Relaxed crystal structures

LaNb3O9 (Pnma), relaxed in r2SCAN:
{"group": "Pnma", "cell": {"a": 6.599, "b": 7.666, "c": 12.534}, "sites": [["La", "4c", 0.0496, 0.25, 0.5226], ["Nb", "4a", 0, 0, 0], ["Nb", "8d", 0.222, 0.0027, 0.283], ["O", "4c", 0.1878, 0.25, 0.3204], ["O", "4c", 0.2967, 0.25, 0.796], ["O", "4c", 0.4335, 0.25, 0.5227], ["O", "8d", 0.0268, 0.037, 0.1563], ["O", "8d", 0.0922, 0.0179, 0.6659], ["O", "8d", 0.217, 0.529, 0.4576]]}

SmNb3O9 (Pna21), relaxed in r2SCAN:
{"group": "Pna2_1", "cell": {"a": 6.477, "b": 12.485, "c": 7.621}, "sites": [["Sm", "4a", 0.0543, 0.0294, 0], ["Nb", "4a", 0.0013, 0.5013, 0.2662], ["Nb", "4a", 0.207, 0.7856, 0.2434], ["Nb", "4a", 0.2108, 0.7861, 0.7494], ["O", "4a", 0.0147, 0.6567, 0.2022], ["O", "4a", 0.0184, 0.6568, 0.7943], ["O", "4a", 0.0724, 0.529, 0.5012], ["O", "4a", 0.1027, 0.168, 0.2163], ["O", "4a", 0.1052, 0.1679, 0.7803], ["O", "4a", 0.1652, 0.829, 0.9977], ["O", "4a", 0.1987, 0.8042, 0.4978], ["O", "4a", 0.2079, 0.9626, 0.2778], ["O", "4a", 0.211, 0.9626, 0.7181]]}

AcNb3O9 (Pna21), relaxed in r2SCAN:
{"group": "Pna2_1", "cell": {"a": 6.76, "b": 12.411, "c": 7.745}, "sites": [["Ac", "4a", 0.0398, 0.0111, 0], ["Nb", "4a", 0.0021, 0.5012, 0.2729], ["Nb", "4a", 0.236, 0.7788, 0.239], ["Nb", "4a", 0.2387, 0.779, 0.7432], ["O", "4a", 0.037, 0.656, 0.215], ["O", "4a", 0.0393, 0.6566, 0.7793], ["O", "4a", 0.0693, 0.5203, 0.5022], ["O", "4a", 0.0784, 0.1615, 0.2422], ["O", "4a", 0.0809, 0.1619, 0.7502], ["O", "4a", 0.2078, 0.813, 0.9973], ["O", "4a", 0.2114, 0.7845, 0.4973], ["O", "4a", 0.2275, 0.9511, 0.2789], ["O", "4a", 0.2309, 0.9519, 0.7166]]}

LaNb3O9 (Pna21), relaxed in r2SCAN:
{"group": "Pna2_1", "cell": {"a": 6.601, "b": 12.491, "c": 7.696}, "sites": [["La", "4a", 0.0472, 0.0221, 0], ["Nb", "4a", 0.0017, 0.5013, 0.269], ["Nb", "4a", 0.2206, 0.7829, 0.2416], ["Nb", "4a", 0.2245, 0.7831, 0.7468], ["O", "4a", 0.0256, 0.656, 0.2095], ["O", "4a", 0.0288, 0.6563, 0.785], ["O", "4a", 0.0693, 0.5243, 0.5013], ["O", "4a", 0.0898, 0.1653, 0.2299], ["O", "4a", 0.0925, 0.1658, 0.7658], ["O", "4a", 0.1884, 0.82, 0.9974], ["O", "4a", 0.2041, 0.7952, 0.4977], ["O", "4a", 0.2163, 0.9572, 0.2769], ["O", "4a", 0.2196, 0.9578, 0.7188]]}

PrNb3O9 (Pna21), relaxed in r2SCAN:
{"group": "Pna2_1", "cell": {"a": 6.565, "b": 12.487, "c": 7.674}, "sites": [["Pr", "4a", 0.0508, 0.0252, 0], ["Nb", "4a", 0.0015, 0.5014, 0.2686], ["Nb", "4a", 0.2159, 0.7839, 0.2425], ["Nb", "4a", 0.2198, 0.7843, 0.7481], ["O", "4a", 0.0217, 0.6563, 0.2068], ["O", "4a", 0.0252, 0.6565, 0.7889], ["O", "4a", 0.0698, 0.5264, 0.5015], ["O", "4a", 0.0947, 0.1664, 0.2252], ["O", "4a", 0.0973, 0.1666, 0.7712], ["O", "4a", 0.1798, 0.8234, 0.9976], ["O", "4a", 0.201, 0.7981, 0.4979], ["O", "4a", 0.2138, 0.9589, 0.2773], ["O", "4a", 0.2172, 0.9594, 0.7187]]}

LaNb3O9 (P212121), relaxed in r2SCAN:
{"group": "P2_12_12_1", "cell": {"a": 6.602, "b": 7.692, "c": 12.494}, "sites": [["La", "4a", 0.0472, 0.2467, 0.772], ["Nb", "4a", -0.0022, 0.0215, 0.2487], ["Nb", "4a", 0.2225, 0.0036, 0.533], ["Nb", "4a", 0.2227, 0.4983, 0.5329], ["O", "4a", 0.1883, 0.2496, 0.5701], ["O", "4a", 0.2962, 0.2503, 0.0452], ["O", "4a", 0.4307, 0.2457, 0.7743], ["O", "4a", 0.0279, 0.0387, 0.4063], ["O", "4a", 0.0263, 0.4631, 0.4062], ["O", "4a", 0.0911, 0.0175, 0.9156], ["O", "4a", 0.0915, 0.4816, 0.9155], ["O", "4a", 0.2188, 0.528, 0.7075], ["O", "4a", 0.2171, 0.9698, 0.7075]]}

CeNb3O9 (Pna21), relaxed in r2SCAN:
{"group": "Pna2_1", "cell": {"a": 6.555, "b": 12.505, "c": 7.664}, "sites": [["Ce", "4a", 0.0493, 0.0253, 0], ["Nb", "4a", 0.0015, 0.5013, 0.2643], ["Nb", "4a", 0.2155, 0.7837, 0.2408], ["Nb", "4a", 0.2191, 0.7841, 0.7466], ["O", "4a", 0.0212, 0.6563, 0.2055], ["O", "4a", 0.0246, 0.6566, 0.7855], ["O", "4a", 0.0695, 0.5255, 0.4991], ["O", "4a", 0.0945, 0.1661, 0.2221], ["O", "4a", 0.0974, 0.1663, 0.7685], ["O", "4a", 0.1804, 0.823, 0.9952], ["O", "4a", 0.2018, 0.7989, 0.4956], ["O", "4a", 0.2125, 0.9593, 0.2752], ["O", "4a", 0.2155, 0.9598, 0.7171]]}

AcTa3O9 (Pnma), relaxed in r2SCAN:
{"group": "Pnma", "cell": {"a": 6.725, "b": 7.724, "c": 12.489}, "sites": [["Ac", "4c", 0.0418, 0.25, 0.5127], ["Ta", "4a", 0, 0, 0], ["Ta", "8d", 0.232, 0.0018, 0.2802], ["O", "4c", 0.21, 0.25, 0.3125], ["O", "4c", 0.2864, 0.25, 0.7869], ["O", "4c", 0.4391, 0.25, 0.5159], ["O", "8d", 0.0376, 0.0266, 0.1565], ["O", "8d", 0.0784, 0.0039, 0.6631], ["O", "8d", 0.2264, 0.529, 0.4515]]}

LaV3O9 (Pna21), relaxed in PBEsol:
{"group": "Pna2_1", "cell": {"a": 6.204, "b": 11.608, "c": 7.763}, "sites": [["La", "4a", 0.0371, 0.0137, 0], ["V", "4a", 0.0065, 0.5027, 0.291], ["V", "4a", 0.2384, 0.7865, 0.2159], ["V", "4a", 0.2427, 0.784, 0.721], ["O", "4a", 0.0452, 0.6525, 0.2216], ["O", "4a", 0.0437, 0.6541, 0.7705], ["O", "4a", 0.062, 0.5191, 0.4978], ["O", "4a", 0.0663, 0.1624, 0.2492], ["O", "4a", 0.0706, 0.1663, 0.755], ["O", "4a", 0.223, 0.8068, 1.0063], ["O", "4a", 0.2309, 0.7859, 0.5098], ["O", "4a", 0.2239, 0.9543, 0.2709], ["O", "4a", 0.227, 0.9579, 0.724]]}

LaNb3O9 (C2/m), relaxed in PBEsol:
{"group": "C2/m", "cell": {"a": 12.426, "b": 7.637, "c": 6.574, "beta": 93.14}, "sites": [["La", "4i", 0.7393, 0, 0.5479], ["Nb", "4e", 0.25, 0.25, 0], ["Nb", "8j", 0.4676, 0.2498, 0.738], ["O", "8j", 0.4082, 0.2818, 0.048], ["O", "8j", 0.4088, 0.2337, 0.4328], ["O", "8j", 0.2938, 0.2164, 0.7222], ["O", "4i", 0.7311, 0, 0.9262], ["O", "4i", 0.9317, 0, 0.7062], ["O", "4i", 0.4602, 0, 0.7675]]}

LaNb3O9 (Pmma), relaxed in PBEsol:
{"group": "Pmma", "cell": {"a": 16.562, "b": 7.869, "c": 5.538}, "sites": [["La", "4i", 0.0835, 0, 0.7577], ["Nb", "4k", 0.25, 0.2561, 0.7451], ["Nb", "8l", 0.0865, 0.261, 0.2487], ["O", "2e", 0.25, 0, 0.7781], ["O", "4i", 0.0748, 0, 0.1998], ["O", "2f", 0.25, 0.5, 0.7108], ["O", "4j", 0.0806, 0.5, 0.2942], ["O", "4g", 0, 0.2525, 0], ["O", "4h", 0, 0.2027, 0.5], ["O", "8l", 0.1639, 0.2516, -0.0068], ["O", "8l", 0.1621, 0.2164, 0.5102]]}

LaNb3O9 (Pnma), relaxed in r2SCAN:
{"group": "Pnma", "cell": {"a": 16.67, "b": 7.802, "c": 5.609}, "sites": [["La", "4c", 0.0026, 0.25, 1.0021], ["Nb", "4b", 0, 0, 0.5], ["Nb", "8d", 0.326, -0.0008, 0.4871], ["O", "4c", 0.1571, 0.25, 0.0323], ["O", "4c", 0.4947, 0.25, 0.0427], ["O", "4c", 0.8459, 0.25, 0.0327], ["O", "8d", 0.0841, 0.0261, 0.7457], ["O", "8d", 0.4296, 0.0124, 0.7164], ["O", "8d", 0.7575, 0.0157, 0.7327]]}

LaNb3O9 (Pna21), relaxed in PBEsol:
{"group": "Pna2_1", "cell": {"a": 16.604, "b": 5.577, "c": 7.804}, "sites": [["La", "4a", 0.0033, 0.0015, 0], ["Nb", "4a", 0.001, 0.5003, 0.2518], ["Nb", "4a", 0.1723, 0.9859, 0.7424], ["Nb", "4a", 0.1747, 0.991, 0.2413], ["O", "4a", 0.0061, 0.5472, 0.5039], ["O", "4a", 0.0705, 0.2143, 0.7402], ["O", "4a", 0.0703, 0.2147, 0.2673], ["O", "4a", 0.084, 0.7444, 0.226], ["O", "4a", 0.0844, 0.7443, 0.7857], ["O", "4a", 0.153, 0.9624, 0.5034], ["O", "4a", 0.1567, 0.0364, 0.0043], ["O", "4a", 0.2426, 0.2646, 0.738], ["O", "4a", 0.2432, 0.266, 0.2727]]}

AcNb3O9 (P212121), relaxed in r2SCAN:
{"group": "P2_12_12_1", "cell": {"a": 6.766, "b": 7.735, "c": 12.413}, "sites": [["Ac", "4a", 0.0398, 0.246, 0.7609], ["Nb", "4a", -0.0029, 0.0255, 0.2485], ["Nb", "4a", 0.2375, 0.0051, 0.5288], ["Nb", "4a", 0.2376, 0.5009, 0.5287], ["O", "4a", 0.2075, 0.2493, 0.5631], ["O", "4a", 0.2892, 0.2506, 0.0344], ["O", "4a", 0.4305, 0.2446, 0.7704], ["O", "4a", 0.0386, 0.0331, 0.4064], ["O", "4a", 0.0375, 0.4683, 0.4064], ["O", "4a", 0.0799, 0.0034, 0.9116], ["O", "4a", 0.08, 0.4956, 0.9116], ["O", "4a", 0.2302, 0.53, 0.7017], ["O", "4a", 0.2284, 0.9672, 0.7011]]}

NdNb3O9 (Pna21), relaxed in r2SCAN:
{"group": "Pna2_1", "cell": {"a": 6.53, "b": 12.491, "c": 7.655}, "sites": [["Nd", "4a", 0.0522, 0.027, 0], ["Nb", "4a", 0.0014, 0.5014, 0.2677], ["Nb", "4a", 0.2124, 0.7846, 0.2429], ["Nb", "4a", 0.2163, 0.785, 0.7487], ["O", "4a", 0.0189, 0.6565, 0.2051], ["O", "4a", 0.0225, 0.6566, 0.7909], ["O", "4a", 0.0706, 0.5274, 0.5014], ["O", "4a", 0.0978, 0.1671, 0.2218], ["O", "4a", 0.1004, 0.1672, 0.7748], ["O", "4a", 0.1742, 0.8254, 0.9977], ["O", "4a", 0.1999, 0.8005, 0.4979], ["O", "4a", 0.2114, 0.9604, 0.2773], ["O", "4a", 0.2147, 0.9607, 0.7187]]}

LaNb3O9 (Pna21), relaxed in HSEsol:
{"group": "Pna2_1", "cell": {"a": 6.515, "b": 12.374, "c": 7.627}, "sites": [["La", "4a", 0.0481, 0.0235, 0], ["Nb", "4a", 0.0014, 0.5012, 0.2676], ["Nb", "4a", 0.2187, 0.7838, 0.2424], ["Nb", "4a", 0.2225, 0.7841, 0.7475], ["O", "4a", 0.0245, 0.6562, 0.2102], ["O", "4a", 0.0277, 0.6564, 0.7846], ["O", "4a", 0.0673, 0.5237, 0.5014], ["O", "4a", 0.0907, 0.166, 0.2287], ["O", "4a", 0.0933, 0.1664, 0.7678], ["O", "4a", 0.1865, 0.8206, 0.9976], ["O", "4a", 0.2037, 0.7973, 0.498], ["O", "4a", 0.2151, 0.9573, 0.2758], ["O", "4a", 0.2183, 0.958, 0.7205]]}
